Relaxed crystal structures

Li2SiAs2 (P212121), relaxed in r2SCAN+rVV10:
{"group": "P2_12_12_1", "cell": {"a": 6.333, "b": 6.357, "c": 9.426}, "sites": [["Li", "4a", -0.1659, 0.1493, 0.0015], ["Li", "4a", 0.0961, 0.9289, 0.7447], ["Si", "4a", 0.0037, 0.7386, 0.125], ["As", "4a", 0.2029, 0.4835, 0.2476], ["As", "4a", 0.2528, 0.0471, 0.5032]]}

Mg2BeAs2 (I-42d), relaxed in r2SCAN+rVV10:
{"group": "I-42d", "cell": {"a": 6.106, "c": 10.916}, "sites": [["Mg", "8c", 0, 0, 0.2848], ["Be", "4a", 0, 0, 0], ["As", "8d", 0.1959, 0.25, 0.125]]}
